Relaxed structures from a DFT study of Pd on W's site in free-standing monolayer 2H-WS2

They can include metastable forms and reference structures, such as a clean host or a free molecule. Learned potentials proposed many of the starting structures, and made any amorphous part.

A slab (PdS72W35, charge +1, net moment 3 μB), relaxed in r2SCAN+rVV10:
108
Lattice="19.0199 0 0 -9.5099 16.4717 0 0 0 19" pbc="T T F"
S 6.336 1.83 7.935
S 9.505 1.83 7.935
S 12.668 1.833 7.936
S 15.831 1.838 7.943
S -0.032 1.923 7.946
S -1.596 4.628 7.92
S 1.586 4.619 7.925
S 4.753 4.572 7.935
S 7.921 4.572 7.936
S 11.088 4.574 7.936
S 14.253 4.584 7.935
S -3.175 7.332 7.934
S 0 7.341 7.934
S 3.173 7.33 7.935
S 6.338 7.315 7.934
S 9.506 7.314 7.936
S 12.675 7.317 7.935
S -4.747 10.055 7.934
S -1.58 10.069 7.935
S 1.588 10.071 7.935
S 4.755 10.064 7.936
S 7.922 10.053 7.936
S 11.097 10.05 7.935
S -6.3 12.774 7.921
S -3.152 12.8 7.935
S 0.006 12.811 7.935
S 3.167 12.809 7.937
S 6.324 12.8 7.927
S 9.508 12.79 7.942
S -7.86 15.482 7.947
S -4.716 15.535 7.926
S 4.738 15.548 7.927
S -1.575 15.554 7.936
S 1.584 15.557 7.936
S 3.153 1.82 7.95
S 7.909 15.547 7.976
W 6.352 -0.002 9.499
W 9.512 0.002 9.5
W 12.674 0.001 9.501
W 15.794 0.003 9.501
Pd 0.339 0.196 9.499
W 4.75 2.742 9.499
W 7.92 2.743 9.499
W 11.085 2.746 9.5
W 1.567 2.819 9.499
W 14.248 2.755 9.501
W 17.379 2.831 9.5
W -3.182 5.509 9.5
W -0.002 5.518 9.499
W 3.175 5.501 9.499
W 6.336 5.487 9.499
W 9.505 5.487 9.5
W 12.671 5.492 9.5
W -1.587 8.244 9.5
W 1.588 8.246 9.5
W 4.758 8.236 9.5
W 7.921 8.226 9.5
W 11.092 8.227 9.5
W 14.262 8.233 9.5
W -6.329 10.96 9.5
W -3.163 10.974 9.5
W 0.004 10.983 9.5
W 3.171 10.98 9.5
W 6.338 10.974 9.501
W 9.51 10.961 9.501
W 11.142 13.634 9.5
W -4.732 13.71 9.5
W -1.575 13.723 9.5
W 1.585 13.727 9.501
W 4.752 13.724 9.501
W 7.9 13.676 9.501
W -6.284 16.419 9.499
S 3.153 1.82 11.047
S 7.909 15.547 11.026
S 6.336 1.83 11.063
S 9.504 1.83 11.065
S 12.667 1.834 11.065
S 15.832 1.838 11.059
S -0.031 1.923 11.052
S -1.596 4.628 11.079
S 1.587 4.618 11.072
S 4.753 4.571 11.063
S 7.92 4.572 11.063
S 11.087 4.575 11.064
S 14.253 4.585 11.065
S -3.175 7.332 11.066
S 0 7.341 11.065
S 3.173 7.329 11.064
S 6.338 7.315 11.065
S 9.506 7.313 11.064
S 12.675 7.317 11.066
S 11.097 10.05 11.066
S -4.747 10.055 11.067
S -1.58 10.068 11.066
S 1.588 10.07 11.066
S 4.755 10.063 11.065
S 7.922 10.052 11.065
S -6.299 12.775 11.08
S -3.152 12.801 11.066
S 0.006 12.811 11.066
S 3.167 12.809 11.064
S 6.324 12.8 11.075
S 9.508 12.791 11.059
S -7.86 15.483 11.052
S -4.717 15.536 11.073
S 4.738 15.548 11.075
S -1.576 15.554 11.064
S 1.583 15.557 11.065

A slab (PdS72W35, charge +2), relaxed in HSE06:
108
Lattice="18.9535 0 0 -9.4768 16.4142 0 0 0 19" pbc="T T F"
S 7.676 15.376 7.808
S 6.242 12.695 7.92
S 4.638 15.472 7.921
S 6.32 1.832 8.003
S 9.474 1.829 7.978
S 12.632 1.831 7.959
S 15.832 1.825 7.964
S -1.565 4.599 7.994
S 1.593 4.586 8.009
S 4.746 4.557 8.003
S 7.901 4.562 7.984
S 11.059 4.564 7.973
S 14.22 4.562 7.972
S -3.158 7.3 7.986
S 0.001 7.303 7.995
S 3.16 7.294 7.99
S 6.321 7.29 7.977
S 9.482 7.295 7.972
S 12.638 7.296 7.973
S -4.733 10.028 7.985
S -1.583 10.028 7.987
S 1.565 10.02 7.98
S 4.719 10.007 7.967
S 7.901 10.024 7.958
S 11.061 10.034 7.971
S 3.114 12.741 7.953
S -6.276 12.759 7.993
S -3.151 12.763 7.994
S -0.016 12.759 7.98
S 9.496 12.799 7.963
S -4.708 15.501 8.008
S -1.579 15.504 7.99
S 1.549 15.497 7.967
S 3.156 1.822 8.055
S 0.006 1.861 8.083
S -7.862 15.489 8.082
W 7.802 13.656 9.436
W 6.251 16.343 9.436
W 9.476 0.005 9.54
W 12.608 0 9.516
W 7.909 2.743 9.549
W 11.061 2.738 9.53
W 14.222 2.726 9.518
W 6.33 5.478 9.549
W 9.484 5.475 9.536
W 12.639 5.472 9.533
W 15.788 5.477 9.546
W 4.743 8.204 9.54
W 7.901 8.21 9.529
W 11.059 8.21 9.532
W 14.21 8.204 9.541
W -0.005 10.94 9.545
W 3.146 10.933 9.53
W 6.305 10.919 9.515
W 12.638 10.934 9.545
W 9.472 10.954 9.517
W 1.564 13.672 9.53
W 4.697 13.654 9.494
W 6.341 0.007 9.564
W 4.757 2.746 9.577
W -1.574 2.808 9.567
W 1.591 2.818 9.61
W 0.01 5.496 9.568
W 3.177 5.487 9.565
W -1.582 8.212 9.551
W 1.581 8.212 9.552
W -3.156 10.937 9.551
W -7.831 13.647 9.566
W -4.712 13.674 9.567
W -1.574 13.677 9.551
W -6.24 16.383 9.61
Pd 0.359 0.206 9.733
S 15.808 1.767 11.046
S 6.283 12.75 11.05
S 9.435 12.807 11.045
S 7.845 15.471 10.96
S 3.188 1.84 11.149
S 6.347 1.835 11.125
S 9.493 1.83 11.102
S 12.644 1.821 11.082
S 14.21 4.543 11.092
S -1.591 4.61 11.129
S 4.763 4.579 11.125
S 7.915 4.57 11.105
S 11.063 4.56 11.092
S -3.169 7.3 11.106
S -0.001 7.32 11.12
S 3.171 7.316 11.114
S 6.332 7.306 11.101
S 9.481 7.301 11.092
S 12.63 7.292 11.097
S -4.739 10.02 11.106
S -1.579 10.031 11.112
S 1.579 10.036 11.106
S 4.734 10.029 11.091
S 7.899 10.039 11.081
S 11.039 10.035 11.09
S -6.28 12.731 11.128
S -3.137 12.753 11.119
S 0.004 12.763 11.105
S 3.147 12.759 11.084
S -1.555 15.502 11.114
S 1.576 15.499 11.091
S 4.707 15.48 11.051
S 0.005 1.976 11.192
S 1.603 4.633 11.152
S -7.761 15.429 11.192
S -4.662 15.485 11.151

A slab (PdS72W35, charge +2, net moment 2 μB), relaxed in HSE06:
108
Lattice="18.9535 0 0 -9.4768 16.4142 0 0 0 19" pbc="T T F"
S 6.318 1.827 7.94
S 9.479 1.824 7.937
S 12.642 1.825 7.939
S 0 1.974 7.933
S -1.581 4.627 7.932
S 1.594 4.627 7.93
S 4.745 4.561 7.939
S 7.901 4.555 7.939
S 11.06 4.553 7.939
S 14.217 4.554 7.939
S -3.163 7.31 7.939
S 0.001 7.328 7.936
S 3.166 7.312 7.938
S 6.321 7.287 7.937
S 9.479 7.281 7.938
S 12.637 7.286 7.937
S -4.737 10.026 7.938
S -1.581 10.041 7.938
S 1.578 10.04 7.937
S 4.735 10.023 7.936
S 7.894 10.006 7.937
S 11.061 10.008 7.938
S -6.299 12.746 7.928
S 6.291 12.735 7.923
S 9.473 12.725 7.94
S -3.156 12.765 7.94
S -0.003 12.77 7.937
S 3.148 12.759 7.937
S -4.721 15.492 7.931
S -1.579 15.505 7.94
S 1.574 15.503 7.939
S 4.708 15.479 7.926
S 3.148 1.825 7.956
S 15.826 1.808 7.958
S -7.896 15.472 7.979
S 7.859 15.453 7.972
W 6.319 0.004 9.5
W 9.476 0.004 9.499
W 12.632 0.001 9.498
Pd 0.224 0.256 9.509
W 4.741 2.74 9.501
W 7.901 2.733 9.5
W 11.06 2.731 9.499
W 14.226 2.73 9.499
W -1.571 2.833 9.502
W 1.583 2.836 9.504
W -3.168 5.489 9.5
W 0.006 5.517 9.501
W 3.175 5.494 9.501
W 6.322 5.468 9.5
W 9.48 5.463 9.499
W 12.64 5.465 9.499
W -1.582 8.223 9.5
W 1.583 8.223 9.5
W 4.746 8.207 9.499
W 7.899 8.19 9.499
W 11.059 8.191 9.499
W 14.21 8.207 9.5
W -3.161 10.943 9.5
W 3.158 10.939 9.499
W 6.312 10.923 9.498
W 9.477 10.91 9.499
W 12.638 10.929 9.5
W -0.001 10.95 9.499
W 7.867 13.593 9.496
W 11.073 13.599 9.501
W -4.734 13.675 9.5
W -1.579 13.68 9.499
W 1.574 13.678 9.498
W 4.727 13.666 9.498
W -6.282 16.376 9.502
W 6.269 16.356 9.497
S 3.15 1.825 11.049
S 15.824 1.805 11.041
S -7.892 15.47 11.028
S 7.867 15.459 11.012
S 6.319 1.827 11.061
S 9.48 1.824 11.061
S 12.642 1.824 11.059
S 0 1.979 11.077
S -1.582 4.628 11.071
S 1.595 4.63 11.074
S 4.746 4.562 11.062
S 7.902 4.555 11.06
S 11.06 4.553 11.059
S 14.216 4.554 11.061
S -3.164 7.311 11.061
S 0.001 7.329 11.065
S 3.167 7.314 11.062
S 6.321 7.287 11.062
S 9.479 7.282 11.06
S 12.637 7.286 11.061
S -4.737 10.026 11.061
S -1.581 10.042 11.061
S 1.579 10.041 11.061
S 4.735 10.024 11.061
S 7.893 10.007 11.06
S 11.061 10.008 11.061
S -6.299 12.745 11.073
S 6.292 12.736 11.072
S 9.47 12.726 11.057
S -3.155 12.765 11.06
S -0.002 12.77 11.061
S 3.149 12.76 11.059
S -4.719 15.491 11.07
S -1.577 15.505 11.059
S 1.575 15.503 11.058
S 4.709 15.479 11.069

A slab (PdS72W35, charge +1, net moment 3 μB), relaxed in HSE06:
108
Lattice="18.9535 0 0 -9.4768 16.4142 0 0 0 19" pbc="T T F"
S 6.314 1.824 7.94
S 9.471 1.824 7.939
S 12.622 1.827 7.94
S 15.774 1.833 7.948
S -1.591 4.613 7.926
S 1.581 4.606 7.93
S 4.736 4.556 7.94
S 7.893 4.557 7.941
S 11.048 4.559 7.94
S 14.203 4.57 7.94
S -3.163 7.308 7.938
S 0 7.317 7.939
S 3.162 7.306 7.94
S 6.315 7.29 7.939
S 9.473 7.289 7.94
S 12.631 7.293 7.939
S -4.729 10.021 7.938
S -1.574 10.034 7.938
S 1.583 10.036 7.938
S 4.738 10.029 7.94
S 7.894 10.018 7.94
S 11.059 10.015 7.939
S -6.277 12.73 7.926
S 9.475 12.745 7.948
S -3.14 12.756 7.938
S 0.006 12.766 7.938
S 3.156 12.765 7.941
S 6.301 12.755 7.93
S -4.697 15.48 7.93
S -1.568 15.5 7.94
S 1.578 15.503 7.94
S 4.72 15.494 7.93
S 3.141 1.814 7.957
S -0.03 1.916 7.954
S -7.832 15.43 7.954
S 7.881 15.493 7.982
W 9.479 0.002 9.5
W 12.628 0.001 9.5
W 15.736 0.003 9.501
Pd 0.348 0.201 9.5
W 4.734 2.733 9.5
W 7.892 2.733 9.5
W 11.046 2.737 9.5
W 14.197 2.747 9.5
W 1.56 2.814 9.5
W 17.319 2.821 9.501
W -3.171 5.492 9.5
W -0.002 5.501 9.5
W 3.164 5.484 9.5
W 6.313 5.468 9.5
W 9.471 5.468 9.5
W 12.627 5.474 9.5
W -1.581 8.217 9.5
W 1.582 8.218 9.5
W 4.741 8.208 9.5
W 7.893 8.198 9.5
W 11.054 8.198 9.5
W 14.212 8.206 9.5
W -6.306 10.922 9.5
W -3.151 10.936 9.499
W 0.005 10.946 9.499
W 3.16 10.942 9.5
W 6.315 10.936 9.5
W 9.477 10.921 9.5
W 7.87 13.626 9.5
W 11.103 13.588 9.5
W -4.714 13.662 9.5
W -1.569 13.675 9.499
W 1.579 13.68 9.5
W 4.735 13.676 9.5
W -6.26 16.357 9.5
W -3.145 16.412 9.5
S 3.142 1.814 11.042
S -0.03 1.916 11.046
S -7.832 15.431 11.046
S 7.882 15.493 11.019
S 6.314 1.824 11.059
S 9.471 1.824 11.06
S 12.622 1.827 11.06
S 15.774 1.833 11.053
S -1.591 4.613 11.074
S 1.581 4.606 11.07
S 4.736 4.556 11.059
S 7.893 4.557 11.059
S 11.048 4.559 11.059
S 14.203 4.57 11.06
S -3.163 7.308 11.062
S 0 7.317 11.061
S 3.162 7.306 11.06
S 6.315 7.29 11.06
S 9.473 7.289 11.059
S 12.631 7.293 11.06
S -4.729 10.021 11.061
S -1.574 10.034 11.061
S 1.582 10.037 11.061
S 4.738 10.029 11.06
S 7.894 10.017 11.059
S 11.059 10.015 11.06
S -6.277 12.73 11.074
S 9.475 12.744 11.053
S -3.14 12.756 11.061
S 0.006 12.766 11.061
S 3.156 12.765 11.059
S 6.301 12.754 11.071
S -4.697 15.48 11.069
S -1.569 15.5 11.059
S 1.577 15.503 11.06
S 4.719 15.494 11.071

A slab (PdS72W35), relaxed in HSE06:
108
Lattice="18.9535 0 0 -9.4768 16.4142 0 0 0 19" pbc="T T F"
S 0 2.011 7.826
S -7.76 15.418 7.838
S 3.175 1.833 7.889
S 6.34 1.828 7.905
S 9.49 1.823 7.929
S 12.635 1.815 7.945
S 14.208 4.547 7.941
S -1.595 4.603 7.907
S 4.755 4.576 7.904
S 7.909 4.565 7.923
S 11.061 4.558 7.936
S 1.599 4.653 7.876
S -3.168 7.302 7.927
S -0.004 7.327 7.914
S 3.169 7.326 7.916
S 6.325 7.304 7.928
S 9.479 7.296 7.936
S 12.632 7.291 7.934
S -4.739 10.022 7.927
S -1.579 10.034 7.923
S 1.581 10.043 7.928
S 4.735 10.039 7.938
S 7.888 10.028 7.946
S 11.044 10.026 7.941
S -6.298 12.735 7.908
S -3.14 12.75 7.916
S 0.008 12.764 7.928
S 3.159 12.767 7.948
S -4.658 15.474 7.878
S -1.552 15.496 7.917
S 1.585 15.495 7.939
S 15.786 1.79 7.968
S 6.308 12.763 7.982
S 9.441 12.76 7.965
S 4.733 15.491 7.982
S 7.938 15.52 8.118
Pd 0.489 0.301 9.321
W 4.751 2.743 9.449
W 1.575 2.848 9.418
W -6.234 16.355 9.42
W 6.343 -0.001 9.465
W 7.904 2.737 9.477
W 11.058 2.735 9.497
W 14.207 2.725 9.51
W 17.326 2.797 9.468
W -3.163 5.484 9.487
W 0.008 5.505 9.464
W 3.174 5.498 9.464
W 6.323 5.474 9.477
W 9.48 5.471 9.49
W 12.635 5.471 9.495
W -1.584 8.216 9.483
W 1.58 8.219 9.48
W 4.74 8.212 9.488
W 7.899 8.203 9.497
W 11.058 8.202 9.496
W 14.212 8.206 9.49
W -6.311 10.934 9.488
W -3.157 10.937 9.483
W -0.003 10.943 9.488
W 3.151 10.941 9.5
W 6.304 10.923 9.513
W 9.464 10.931 9.51
W 11.068 13.599 9.471
W -4.714 13.671 9.465
W -1.572 13.674 9.481
W 1.573 13.672 9.5
W 4.712 13.662 9.534
W 0.004 16.413 9.488
W 3.138 16.411 9.512
W 7.865 13.661 9.581
W 6.296 16.376 9.581
S -7.864 15.486 10.941
S 3.146 1.818 10.963
S 6.313 1.828 11.022
S 9.471 1.825 11.046
S 0.009 1.89 10.95
S -1.57 4.595 11.037
S 1.593 4.603 11.023
S 4.74 4.554 11.022
S 7.896 4.557 11.04
S -3.159 7.302 11.048
S 0 7.309 11.037
S 3.16 7.303 11.038
S 6.316 7.287 11.046
S -4.735 10.028 11.048
S -1.583 10.031 11.046
S -6.291 12.76 11.039
S -3.153 12.762 11.037
S -4.703 15.494 11.025
S -1.576 15.5 11.039
S 12.623 1.825 11.068
S 15.806 1.846 11.069
S 11.055 4.561 11.053
S 14.215 4.564 11.054
S 9.479 7.289 11.054
S 12.637 7.293 11.054
S 1.569 10.028 11.051
S 4.723 10.016 11.062
S 7.89 10.013 11.069
S 11.062 10.022 11.055
S 3.13 12.75 11.075
S 6.274 12.714 11.099
S 9.499 12.748 11.075
S -0.01 12.761 11.051
S 1.559 15.496 11.061
S 4.673 15.486 11.099
S 7.759 15.417 11.174

A slab (PdS72W35, net moment 2 μB), relaxed in HSE06:
108
Lattice="18.9535 0 0 -9.4768 16.4142 0 0 0 19" pbc="T T F"
S 6.278 12.728 7.939
S 7.761 15.424 7.869
S 4.685 15.487 7.939
S 3.142 1.814 8.021
S 6.313 1.826 7.98
S 9.471 1.825 7.966
S 12.627 1.827 7.956
S 15.798 1.826 7.965
S -0.02 1.889 8.036
S -1.58 4.611 7.96
S 1.585 4.6 7.976
S 4.738 4.554 7.98
S 7.894 4.558 7.97
S 11.053 4.56 7.962
S 14.212 4.567 7.962
S -3.16 7.307 7.964
S 0.001 7.313 7.971
S 3.16 7.302 7.971
S 6.316 7.29 7.966
S 9.476 7.292 7.962
S 12.634 7.294 7.962
S -4.729 10.023 7.964
S -1.577 10.032 7.965
S 1.575 10.03 7.963
S 4.728 10.02 7.958
S 7.896 10.022 7.956
S 11.061 10.025 7.962
S -6.273 12.74 7.96
S -3.143 12.758 7.971
S -0.003 12.763 7.963
S 3.137 12.754 7.951
S 9.48 12.768 7.965
S -7.851 15.452 8.036
S -4.7 15.487 7.976
S -1.573 15.5 7.971
S 1.564 15.498 7.958
W 9.478 0.001 9.525
W 4.743 2.738 9.547
W 7.899 2.736 9.53
W 11.053 2.737 9.52
W 14.207 2.737 9.514
W -1.622 2.827 9.541
W -3.167 5.492 9.526
W 0.002 5.505 9.539
W 3.168 5.49 9.538
W 6.319 5.472 9.53
W 9.477 5.471 9.523
W 12.633 5.472 9.52
W -4.74 8.206 9.523
W -1.582 8.217 9.528
W 1.58 8.218 9.529
W 4.74 8.208 9.525
W 7.896 8.203 9.52
W 11.056 8.204 9.52
W -6.304 10.925 9.526
W -3.151 10.935 9.528
W 0.001 10.943 9.525
W 3.152 10.939 9.519
W 6.306 10.926 9.513
W 9.474 10.935 9.514
W -7.84 13.596 9.541
W -4.709 13.663 9.539
W -1.569 13.674 9.529
W 1.573 13.674 9.519
W 4.714 13.664 9.502
W 7.849 13.66 9.475
W -3.138 16.412 9.538
W 3.139 16.412 9.513
W 6.278 16.381 9.474
Pd 0.457 0.263 9.628
W 1.564 2.828 9.565
W -6.245 16.354 9.565
S 7.854 15.477 11.021
S 3.16 1.824 11.1
S 6.328 1.827 11.097
S 9.482 1.825 11.084
S 12.633 1.823 11.075
S 15.784 1.794 11.053
S -0.024 1.961 11.131
S -1.595 4.621 11.111
S 1.589 4.629 11.117
S 4.746 4.567 11.097
S 7.902 4.562 11.086
S 11.056 4.559 11.079
S 14.208 4.559 11.078
S -3.166 7.308 11.086
S -0.002 7.323 11.093
S 3.165 7.314 11.091
S 6.321 7.298 11.084
S 9.476 7.295 11.079
S 12.632 7.293 11.08
S -4.73 10.018 11.086
S -1.575 10.033 11.088
S 1.58 10.038 11.086
S 4.734 10.031 11.08
S 7.895 10.029 11.075
S 11.052 10.025 11.078
S -6.272 12.722 11.111
S -3.135 12.751 11.093
S 0.007 12.763 11.087
S 3.152 12.762 11.076
S 6.298 12.755 11.057
S 9.446 12.772 11.054
S -7.789 15.413 11.131
S -4.673 15.476 11.117
S -1.559 15.498 11.091
S 1.577 15.498 11.08
S 4.718 15.49 11.057

A slab (PdS72W35, net moment 4 μB), relaxed in HSE06:
108
Lattice="18.9535 0 0 -9.4768 16.4142 0 0 0 19" pbc="T T F"
S 6.302 1.819 7.941
S 9.468 1.823 7.941
S 12.627 1.827 7.942
S -0.033 1.963 7.918
S 4.727 4.548 7.942
S -1.597 4.62 7.932
S 1.576 4.604 7.94
S 7.887 4.553 7.942
S 11.047 4.557 7.942
S 14.204 4.568 7.941
S -3.163 7.311 7.938
S 0 7.321 7.938
S 3.16 7.306 7.941
S 6.313 7.288 7.941
S 9.471 7.287 7.941
S 12.631 7.292 7.941
S -4.726 10.019 7.938
S -1.571 10.036 7.939
S 1.585 10.039 7.939
S 4.74 10.031 7.941
S 7.895 10.021 7.941
S 11.058 10.017 7.94
S -6.274 12.72 7.931
S -3.137 12.754 7.937
S 0.009 12.767 7.939
S 3.16 12.767 7.941
S 6.31 12.759 7.937
S -7.791 15.402 7.912
S -4.702 15.477 7.939
S -1.569 15.498 7.94
S 1.58 15.503 7.941
S 4.728 15.499 7.938
S 7.871 15.488 7.945
S 3.113 1.798 7.963
S 15.786 1.834 7.952
S 9.481 12.753 7.95
W 9.479 0 9.5
W 12.631 0.001 9.501
W 15.763 0.002 9.501
Pd 0.153 0.09 9.501
W 4.715 2.722 9.499
W 7.885 2.73 9.499
W 11.046 2.735 9.5
W 14.203 2.745 9.501
W -1.616 2.819 9.502
W 1.529 2.793 9.5
W -3.174 5.499 9.501
W -0.007 5.509 9.501
W 3.161 5.485 9.5
W 6.307 5.463 9.499
W 9.468 5.466 9.5
W 12.626 5.472 9.5
W -1.58 8.22 9.5
W 1.581 8.22 9.5
W 4.739 8.209 9.5
W 7.892 8.198 9.5
W 11.052 8.198 9.5
W 14.214 8.206 9.5
W -6.301 10.916 9.5
W -3.148 10.936 9.5
W 0.007 10.947 9.5
W 3.162 10.945 9.5
W 6.317 10.938 9.5
W 9.479 10.927 9.5
W -7.844 13.604 9.499
W 7.884 13.649 9.5
W -4.709 13.653 9.5
W -1.567 13.673 9.5
W 1.583 13.68 9.5
W 4.736 13.677 9.501
W -6.295 16.342 9.499
W -3.146 16.408 9.499
S 3.114 1.798 11.037
S 9.481 12.753 11.049
S 6.302 1.819 11.057
S 9.467 1.823 11.058
S 12.626 1.827 11.059
S 15.786 1.833 11.051
S -0.033 1.967 11.088
S 4.727 4.548 11.057
S -1.597 4.621 11.07
S 1.577 4.604 11.06
S 7.887 4.553 11.057
S 11.046 4.557 11.059
S 14.204 4.568 11.06
S -3.163 7.312 11.062
S 0 7.321 11.063
S 3.161 7.306 11.059
S 6.313 7.287 11.058
S 9.47 7.287 11.058
S 12.63 7.292 11.059
S -4.726 10.019 11.062
S -1.571 10.036 11.061
S 1.585 10.039 11.061
S 4.74 10.031 11.059
S 7.896 10.021 11.058
S 11.058 10.017 11.059
S -6.274 12.721 11.069
S -3.137 12.754 11.062
S 0.009 12.767 11.061
S 3.159 12.767 11.06
S 6.31 12.759 11.063
S -7.793 15.404 11.083
S -4.702 15.477 11.059
S -1.57 15.498 11.059
S 1.58 15.503 11.06
S 4.728 15.498 11.064
S 7.873 15.488 11.055

A slab (PdS72W35), relaxed in HSE06:
108
Lattice="18.9535 0 0 -9.4768 16.4142 0 0 0 19" pbc="T T F"
S 7.76 15.423 7.841
S 12.621 1.826 7.945
S 15.796 1.84 7.947
S 4.724 10.016 7.949
S 7.893 10.017 7.945
S 6.274 12.721 7.918
S 3.132 12.751 7.939
S 9.492 12.759 7.947
S 1.56 15.497 7.949
S 4.677 15.487 7.918
S 3.141 1.813 8.037
S 6.31 1.825 7.984
S 9.468 1.825 7.962
S -1.576 4.6 7.965
S 1.586 4.596 7.982
S 4.736 4.552 7.984
S 7.892 4.556 7.968
S 11.051 4.561 7.957
S 14.212 4.568 7.956
S -3.16 7.304 7.961
S -0.001 7.308 7.972
S 3.158 7.299 7.97
S 6.314 7.287 7.962
S 9.476 7.29 7.957
S 12.634 7.294 7.956
S -4.731 10.025 7.961
S -1.58 10.03 7.963
S 1.571 10.027 7.959
S 11.062 10.023 7.956
S -6.28 12.749 7.965
S -3.148 12.759 7.972
S -0.008 12.761 7.959
S -4.703 15.49 7.983
S -1.576 15.499 7.97
S -0.01 1.875 8.055
S -7.858 15.468 8.055
W 7.855 13.661 9.442
W 6.282 16.386 9.442
W 9.479 -0.001 9.521
W 7.899 2.736 9.53
W 11.052 2.736 9.513
W 14.203 2.734 9.503
W 17.322 2.811 9.542
W -3.167 5.488 9.523
W 0.003 5.501 9.543
W 3.168 5.492 9.542
W 6.319 5.473 9.53
W 9.476 5.471 9.519
W 12.632 5.472 9.515
W -1.584 8.215 9.526
W 1.579 8.217 9.528
W 4.739 8.209 9.521
W 7.896 8.203 9.513
W 11.055 8.203 9.515
W 14.212 8.205 9.519
W -6.307 10.928 9.523
W -3.154 10.935 9.526
W -0.002 10.942 9.522
W 3.151 10.939 9.511
W 6.304 10.925 9.5
W 9.469 10.933 9.503
W 11.096 13.595 9.542
W -4.711 13.666 9.542
W -1.571 13.673 9.528
W 1.572 13.673 9.511
W 4.714 13.664 9.482
W -3.137 16.412 9.542
W 3.137 16.411 9.5
W 4.745 2.739 9.555
W 1.566 2.834 9.581
W -6.24 16.354 9.581
Pd 0.474 0.274 9.672
S 7.905 15.506 10.943
S 15.776 1.791 11.044
S 6.303 12.763 11.036
S 9.439 12.766 11.044
S 4.728 15.491 11.036
S 3.166 1.828 11.114
S 6.333 1.827 11.101
S 9.485 1.824 11.081
S 12.631 1.818 11.065
S -1.598 4.611 11.108
S 1.592 4.638 11.126
S 4.749 4.571 11.101
S 7.904 4.563 11.085
S 11.056 4.558 11.074
S 14.205 4.554 11.071
S -3.168 7.305 11.083
S -0.004 7.323 11.093
S 3.166 7.319 11.091
S 6.322 7.302 11.081
S 9.476 7.295 11.074
S 12.63 7.292 11.076
S -4.735 10.018 11.083
S -1.577 10.032 11.086
S 1.581 10.04 11.082
S 4.734 10.035 11.072
S 7.89 10.029 11.065
S 11.047 10.025 11.071
S -6.282 12.724 11.108
S -3.136 12.749 11.093
S 0.009 12.763 11.082
S 3.157 12.765 11.063
S -4.664 15.473 11.126
S -1.555 15.496 11.091
S 1.581 15.496 11.072
S -0.016 1.981 11.158
S -7.769 15.41 11.159

A slab (PdS72W35, charge -1, net moment 1 μB), relaxed in r2SCAN+rVV10:
108
Lattice="19.0199 0 0 -9.5099 16.4717 0 0 0 19" pbc="T T F"
S 3.164 1.827 7.941
S 6.344 1.831 7.929
S 9.512 1.829 7.934
S 12.674 1.828 7.937
S -0.023 1.965 7.912
S -1.596 4.632 7.911
S 1.594 4.644 7.913
S 4.759 4.579 7.929
S 7.927 4.575 7.935
S 11.095 4.574 7.937
S 14.261 4.576 7.937
S -3.175 7.334 7.931
S -0.002 7.348 7.929
S 3.174 7.341 7.93
S 6.34 7.321 7.934
S 9.51 7.318 7.936
S 12.679 7.318 7.936
S -4.749 10.058 7.931
S -1.582 10.07 7.931
S 1.584 10.074 7.932
S 4.75 10.068 7.934
S 7.919 10.057 7.938
S 11.095 10.057 7.938
S -6.307 12.778 7.914
S -3.152 12.798 7.93
S 0.004 12.809 7.932
S 3.163 12.807 7.936
S 6.328 12.799 7.949
S 9.491 12.794 7.945
S -7.841 15.476 7.921
S -4.698 15.532 7.913
S 4.734 15.547 7.947
S -1.569 15.551 7.931
S 1.582 15.551 7.935
S 15.839 1.814 7.952
S 7.89 15.537 7.969
Pd 0.518 0.312 9.458
W 4.758 2.748 9.488
W 7.926 2.743 9.495
W 11.092 2.745 9.499
W 14.255 2.744 9.502
W 17.374 2.835 9.491
W 1.567 2.85 9.481
W -3.173 5.512 9.497
W 0 5.527 9.491
W 3.179 5.514 9.492
W 6.339 5.491 9.495
W 9.51 5.489 9.498
W 12.679 5.491 9.499
W -4.755 8.237 9.498
W -1.588 8.248 9.496
W 4.756 8.241 9.497
W 7.923 8.23 9.499
W 11.096 8.23 9.499
W 1.585 8.25 9.496
W -6.325 10.969 9.497
W -3.164 10.974 9.496
W 0 10.983 9.497
W 3.164 10.98 9.5
W 6.327 10.968 9.503
W 9.504 10.967 9.502
W 11.122 13.625 9.492
W -4.73 13.711 9.492
W -1.576 13.72 9.496
W 1.58 13.721 9.5
W 4.736 13.715 9.507
W 7.912 13.707 9.517
W -6.266 16.404 9.481
W 6.319 16.445 9.517
W -3.15 16.468 9.492
W 0.003 16.469 9.498
W 3.153 16.467 9.503
S 3.157 1.823 11.024
S -0.022 1.934 11.032
S -7.867 15.492 11.024
S 6.338 1.831 11.054
S 9.508 1.829 11.06
S 12.672 1.83 11.065
S 15.844 1.827 11.055
S -1.59 4.629 11.074
S 1.593 4.632 11.064
S 4.755 4.574 11.054
S 7.924 4.574 11.058
S 11.094 4.575 11.061
S 14.262 4.58 11.061
S -3.173 7.334 11.063
S -0.001 7.344 11.06
S 3.172 7.336 11.06
S 6.338 7.318 11.06
S 9.51 7.317 11.061
S 12.68 7.319 11.062
S -4.748 10.06 11.063
S -1.583 10.069 11.062
S 1.582 10.07 11.063
S 4.747 10.063 11.066
S 7.919 10.054 11.065
S 11.099 10.056 11.061
S -6.306 12.784 11.073
S -3.156 12.801 11.059
S 0 12.808 11.064
S 3.157 12.804 11.069
S 6.321 12.789 11.068
S 9.504 12.792 11.063
S -4.709 15.536 11.064
S 4.722 15.546 11.07
S 7.854 15.516 11.089
S -1.575 15.552 11.06
S 1.577 15.551 11.065
